Relaxed surfaces of Fe2NiO4 (P4122)

Miller indices refer to the conventional cell with roughly a = 5.9 Å, c = 8.3 Å. A slab's termination, or an adsorbate's site, needn't be the most stable one. Unless it was free, the lattice is the bulk crystal's, which may come from another functional.

A (001) slab with O2H added as an adsorbate (16 Fe, 1 H, 8 Ni and 34 O atoms, net moment 15 μB), relaxed in r2SCAN+U with the first 15 atoms held:
59
Lattice="8.3567 0 0 0 8.3567 0 0 0 22.4968" pbc="T T F"
Fe 3.628 5.729 6.671
O 2.948 7.45 6.831
O 5.155 1.234 6.916
O 3.358 3.2 6.852
O 5.356 4.995 6.918
O 1.081 5.358 6.885
O 7.421 7.229 6.866
O 1.168 0.932 7.023
Ni 3.151 1.121 6.965
Fe 5.287 3.075 7.049
O 7.084 3.236 6.996
Ni 7.4 5.224 6.973
Fe 0.961 7.352 7.028
Fe 6.298 0.013 7.842
Fe 2.025 4.093 7.919
Fe 1.038 1.112 8.916
O 3.234 5.275 8.907
O 5.202 7.248 8.938
O 3.039 1.039 9.004
Ni 7.305 3.149 9.039
O 5.253 3.228 9.023
O 7.266 5.203 9
O 1.079 7.421 9.006
Ni 3.142 7.366 8.963
O 7.371 1.061 9.075
O 0.984 3.064 9.086
Fe 5.302 5.273 9.077
Fe 4.149 2.108 10.049
Fe 0.009 6.284 10.068
O 5.17 5.243 11.042
O 3.224 7.215 10.977
O 5.251 1.033 11.094
Fe 7.207 1.102 11.054
O 7.343 3.074 11.123
Ni 1.027 3.194 11.125
O 3.079 3.231 11.109
O 1.112 5.235 11.138
Ni 5.236 7.327 11.085
O 7.296 7.421 11.126
Fe 3.116 5.262 11.154
O 0.962 1.093 11.3
Fe 2.299 8.218 12.194
Fe 6.258 4.184 12.27
O 7.2 0.993 13.143
Ni 5.144 1.099 13.139
Fe 3.218 3.19 13.088
O 2.969 5.097 13.062
Fe 7.168 7.237 13.086
O 5.335 7.52 13.116
O 3.051 1.204 13.24
O 5.097 3.082 13.24
Ni 0.995 5.206 13.247
O 7.37 5.367 13.181
Fe 0.621 1.418 13.348
O 1.165 3.163 13.267
O 0.911 7.679 13.453
H 1.439 7.168 14.754
O 1.165 5.4 15.272
O 1.631 6.59 15.607

A (001) slab with O2H added as an adsorbate (16 Fe, 1 H, 8 Ni and 34 O atoms, net moment 16.7 μB), relaxed in r2SCAN+U with the first 15 atoms held:
59
Lattice="8.3567 0 0 0 8.3567 0 0 0 22.4968" pbc="T T F"
Fe 3.628 5.729 6.671
O 2.948 7.45 6.831
O 5.155 1.234 6.916
O 3.358 3.2 6.852
O 5.356 4.995 6.918
O 1.081 5.358 6.885
O 7.421 7.229 6.866
O 1.168 0.932 7.023
Ni 3.151 1.121 6.965
Fe 5.287 3.075 7.049
O 7.084 3.236 6.996
Ni 7.4 5.224 6.973
Fe 0.961 7.352 7.028
Fe 6.298 0.013 7.842
Fe 2.025 4.093 7.919
Fe 1.039 1.114 8.921
O 3.234 5.274 8.908
O 5.201 7.246 8.937
O 3.039 1.038 9.002
O 5.25 3.229 9.022
Ni 7.302 3.152 9.036
O 7.265 5.203 9
O 1.08 7.421 9.006
Ni 3.142 7.364 8.963
O 7.367 1.066 9.068
O 0.98 3.071 9.086
Fe 5.3 5.273 9.08
Fe 4.145 2.107 10.046
Fe 0.012 6.282 10.067
Fe 7.204 1.109 11.043
O 5.169 5.239 11.047
O 3.23 7.208 10.978
O 5.247 1.032 11.093
O 7.332 3.081 11.121
Ni 1.017 3.208 11.127
O 3.073 3.233 11.103
Ni 5.237 7.325 11.086
O 7.284 7.423 11.101
O 1.11 5.248 11.159
Fe 3.114 5.261 11.164
O 0.957 1.108 11.267
Fe 2.267 8.185 12.188
Fe 6.25 4.18 12.275
O 7.194 1.007 13.135
Ni 5.138 1.09 13.129
Fe 3.201 3.172 13.072
O 2.972 5.083 13.076
Fe 7.212 7.239 13.062
O 5.372 7.52 13.12
O 3.03 1.185 13.234
O 5.084 3.07 13.245
O 7.367 5.363 13.188
Fe 0.627 1.399 13.321
O 1.156 3.161 13.264
Ni 1.005 5.256 13.286
O 0.848 7.642 13.34
O 0.955 5.295 15.279
O 1.962 6.027 15.802
H 1.8 5.966 16.76

A (001) slab with O2H added as an adsorbate (16 Fe, 1 H, 8 Ni and 34 O atoms, net moment 15 μB), relaxed in r2SCAN+U with the first 15 atoms held:
59
Lattice="8.3567 0 0 0 8.3567 0 0 0 22.4968" pbc="T T F"
Fe 3.628 5.729 6.671
O 2.948 7.45 6.831
O 5.155 1.234 6.916
O 3.358 3.2 6.852
O 5.356 4.995 6.918
O 1.081 5.358 6.885
O 7.421 7.229 6.866
O 1.168 0.932 7.023
Ni 3.151 1.121 6.965
Fe 5.287 3.075 7.049
O 7.084 3.236 6.996
Ni 7.4 5.224 6.973
Fe 0.961 7.352 7.028
Fe 6.298 0.013 7.842
Fe 2.025 4.093 7.919
Fe 1.034 1.113 8.928
O 3.23 5.271 8.931
O 5.201 7.242 8.938
O 3.04 1.037 9.001
Ni 7.304 3.15 9.032
O 5.252 3.233 9.02
O 7.269 5.205 9.002
O 1.081 7.412 9.006
Ni 3.144 7.366 8.965
O 7.365 1.065 9.063
O 0.981 3.073 9.081
Fe 5.309 5.274 9.077
Fe 4.153 2.104 10.04
Fe 0.009 6.283 10.068
Fe 7.207 1.11 11.046
O 3.222 7.205 10.985
O 5.25 1.025 11.078
O 7.336 3.087 11.107
Ni 1.021 3.183 11.124
O 3.078 3.24 11.096
O 5.167 5.239 11.052
Fe 3.125 5.263 11.126
Ni 5.238 7.323 11.098
O 7.292 7.415 11.109
O 0.953 1.109 11.212
O 1.122 5.229 11.16
Fe 2.233 8.241 12.137
Fe 6.266 4.176 12.275
Ni 5.144 1.081 13.122
O 7.16 1.051 13.099
Fe 3.2 3.115 13.052
O 2.945 5.088 13.095
Fe 7.224 7.232 13.076
O 5.385 7.499 13.13
O 3.099 1.159 13.175
O 5.078 3.09 13.235
Ni 0.995 5.224 13.191
O 7.417 5.347 13.176
O 1.198 3.084 13.26
Fe 0.577 1.378 13.399
O 0.833 7.761 13.358
H 2.962 5.6 14.447
O 1.233 5.525 15.139
O 2.509 5.758 15.398

A (001) slab with O2H added as an adsorbate (16 Fe, 1 H, 8 Ni and 34 O atoms, net moment 15 μB), relaxed in r2SCAN+U with the first 15 atoms held:
59
Lattice="8.3567 0 0 0 8.3567 0 0 0 22.4968" pbc="T T F"
Fe 3.628 5.729 6.671
O 2.948 7.45 6.831
O 5.155 1.234 6.916
O 3.358 3.2 6.852
O 5.356 4.995 6.918
O 1.081 5.358 6.885
O 7.421 7.229 6.866
O 1.168 0.932 7.023
Ni 3.151 1.121 6.965
Fe 5.287 3.075 7.049
O 7.084 3.236 6.996
Ni 7.4 5.224 6.973
Fe 0.961 7.352 7.028
Fe 6.298 0.013 7.842
Fe 2.025 4.093 7.919
Fe 1.043 1.119 8.934
O 3.232 5.277 8.924
O 5.194 7.244 8.934
O 3.052 1.044 9
Ni 7.303 3.147 9.042
O 5.256 3.225 9.024
O 7.265 5.194 8.999
O 1.082 7.413 8.999
Ni 3.138 7.37 8.973
O 7.356 1.071 9.063
O 0.976 3.078 9.081
Fe 5.302 5.266 9.063
Fe 4.166 2.094 10.055
Fe 0.025 6.265 10.054
Fe 7.241 1.096 11.039
O 5.169 5.241 11.032
O 3.208 7.238 11.011
O 5.271 1.006 11.099
O 0.94 1.112 11.142
Ni 1.031 3.197 11.131
O 3.097 3.24 11.097
O 1.129 5.231 11.14
Fe 3.119 5.288 11.143
Ni 5.238 7.317 11.052
O 7.279 7.403 11.065
O 7.331 3.077 11.162
Fe 2.134 8.286 12.12
Fe 6.233 4.197 12.27
Ni 5.138 1.034 13.121
Fe 3.218 3.118 13.053
O 3.068 5.109 13.084
Fe 7.258 7.26 13.051
O 5.477 7.392 13.104
O 7.175 0.811 13.16
O 3.102 1.135 13.19
O 5.12 3.04 13.232
O 1.237 3.23 13.241
Ni 1.027 5.29 13.248
O 7.356 5.44 13.185
O 0.797 7.462 13.227
Fe 0.581 1.504 13.468
H 3.086 5.594 14.379
O 1.423 5.536 15.263
O 2.714 5.794 15.383

A (001) slab with O2H added as an adsorbate (16 Fe, 1 H, 8 Ni and 34 O atoms, net moment 15 μB), relaxed in r2SCAN+U with the first 15 atoms held:
59
Lattice="8.3567 0 0 0 8.3567 0 0 0 22.4968" pbc="T T F"
Fe 3.628 5.729 6.671
O 2.948 7.45 6.831
O 5.155 1.234 6.916
O 3.358 3.2 6.852
O 5.356 4.995 6.918
O 1.081 5.358 6.885
O 7.421 7.229 6.866
O 1.168 0.932 7.023
Ni 3.151 1.121 6.965
Fe 5.287 3.075 7.049
O 7.084 3.236 6.996
Ni 7.4 5.224 6.973
Fe 0.961 7.352 7.028
Fe 6.298 0.013 7.842
Fe 2.025 4.093 7.919
Fe 1.033 1.114 8.924
O 3.231 5.271 8.925
O 5.201 7.244 8.935
O 3.039 1.038 9.002
Ni 7.302 3.149 9.035
O 5.251 3.23 9.021
O 7.269 5.203 9
O 1.081 7.418 9.006
Ni 3.144 7.366 8.96
O 7.365 1.064 9.068
O 0.98 3.071 9.081
Fe 5.309 5.274 9.078
Fe 4.15 2.105 10.044
Fe 0.012 6.282 10.069
O 5.168 5.236 11.047
O 3.229 7.204 10.976
O 5.245 1.03 11.091
Fe 7.204 1.106 11.052
O 7.331 3.083 11.114
Ni 1.015 3.2 11.121
O 3.075 3.238 11.102
O 1.121 5.239 11.15
Fe 3.122 5.263 11.133
Ni 5.239 7.324 11.093
O 7.285 7.416 11.107
O 0.952 1.115 11.242
Fe 2.239 8.209 12.144
Fe 6.253 4.172 12.278
O 7.193 1.026 13.122
Ni 5.142 1.079 13.136
Fe 3.203 3.127 13.059
O 2.999 5.091 13.092
Fe 7.21 7.225 13.076
O 5.366 7.51 13.124
O 3.03 1.173 13.207
O 5.077 3.068 13.24
O 7.369 5.344 13.198
O 1.17 3.151 13.26
Ni 0.989 5.226 13.254
O 0.845 7.667 13.32
Fe 0.618 1.392 13.359
H 3.026 5.611 14.403
O 1.361 5.519 15.258
O 2.644 5.802 15.392

A (001) slab (16 Fe, 8 Ni and 32 O atoms, net moment 16 μB), relaxed in r2SCAN+U with the first 15 atoms held:
56
Lattice="8.3567 0 0 0 8.3567 0 0 0 22.4968" pbc="T T F"
Fe 3.628 5.729 6.671
O 2.948 7.45 6.831
O 5.155 1.234 6.916
O 3.358 3.2 6.852
O 5.356 4.995 6.918
O 1.081 5.358 6.885
O 7.421 7.229 6.866
O 1.168 0.932 7.023
Ni 3.151 1.121 6.965
Fe 5.287 3.075 7.049
O 7.084 3.236 6.996
Ni 7.4 5.224 6.973
Fe 0.961 7.352 7.028
Fe 6.298 0.013 7.842
Fe 2.025 4.093 7.919
Fe 1.038 1.113 8.92
O 3.236 5.273 8.91
O 5.202 7.246 8.938
O 3.041 1.041 9.004
Ni 7.298 3.146 9.037
O 5.248 3.226 9.025
O 7.261 5.2 8.995
O 1.08 7.426 9.002
Ni 3.144 7.367 8.964
O 7.366 1.061 9.077
O 0.978 3.065 9.079
Fe 5.3 5.272 9.08
Fe 8.353 6.296 10.049
Fe 4.147 2.104 10.056
O 3.229 7.211 10.977
O 5.248 1.039 11.114
Fe 7.212 1.101 11.061
O 7.33 3.078 11.124
Ni 1.016 3.204 11.11
O 3.072 3.231 11.113
O 1.114 5.237 11.093
O 5.172 5.237 11.052
Fe 3.129 5.261 11.149
Ni 5.233 7.33 11.095
O 7.275 7.416 11.107
O 0.955 1.103 11.282
Fe 2.261 8.152 12.216
Fe 6.25 4.171 12.287
Fe 3.186 3.195 13.086
O 2.939 5.108 13.067
Ni 0.976 5.301 13.129
Fe 7.199 7.238 13.076
O 5.355 7.535 13.127
O 7.248 0.992 13.156
Ni 5.148 1.098 13.152
O 7.369 5.349 13.207
O 2.923 1.208 13.28
Fe 0.674 1.446 13.317
O 5.067 3.071 13.251
O 1.132 3.225 13.256
O 0.867 7.49 13.297
